Tetragonal SrAlS2F from first principles

This crystal was modelled from PbAlS2F (P4/mmm; itself a randomly generated crystal) by replacing Pb by Sr.

Method
PBEsol: plane-wave DFT (VASP), gave the structure
G0W0@PBE: many-body GW (VASP), at the PBEsol geometry
PET-MAD-S 1.6: machine-learned potential, relaxed for itself
r2SCAN: meta-GGA DFT (VASP), at the PBEsol geometry

Computing times, on virtual CPUs of a shared server
Method | k-points | One run
PBEsol (VASP) | 7×7×9 | not given
r2SCAN (VASP) | 7×7×9 | not given
HSE06@PBE (GPAW) | 4×4×5 | 1.8 min on 2 CPUs
G0W0@PBE (VASP) | 3×3×4 | not given
PET-MAD-S 1.6 | n/a | under 1 s on 1 CPU
One run is the wall time to compute the 5-atom cell from scratch, at fixed geometry with those k-points, plus any analysis of its bands, orbitals and charges, which differs between methods.

The G0W0@PBE k-mesh misses a band edge, which was reached by a step of 0.66 eV along the PBEsol bands. The formation energy's elemental references include the S8 molecule.

Structure
data_SrAlS2F
_symmetry_space_group_name_H-M 'P4/mmm'
_symmetry_Int_Tables_number 123
_cell_length_a 4.783
_cell_length_b 4.783
_cell_length_c 3.816
_cell_angle_alpha 90
_cell_angle_beta 90
_cell_angle_gamma 90
loop_
_atom_site_label
_atom_site_fract_x
_atom_site_fract_y
_atom_site_fract_z
F1 0 0 0.5
Al1 0 0 0
S1 0 0.5 0
Sr1 0.5 0.5 0.5

Al has 2 F at 1.91 and 4 S at 2.39 Å.

Stability
At 0 K, PET-MAD-S 1.6 finds no imaginary vibration in a supercell of 80 atoms.

Properties
Property | Method and value
Band gap (eV) | PBEsol gives 0.15, G0W0@PBE gives 1.83, r2SCAN gives 0.79
Formation energy (eV/atom) | PBEsol gives −2.095, PET-MAD-S 1.6 gives −2.368
Volume per atom (Å³) | PBEsol gives 17.46, PET-MAD-S 1.6 gives 17.67
Bulk modulus (GPa) | PBEsol gives 87, PET-MAD-S 1.6 gives 89
Shear modulus (GPa) | PBEsol gives 58, PET-MAD-S 1.6 gives 63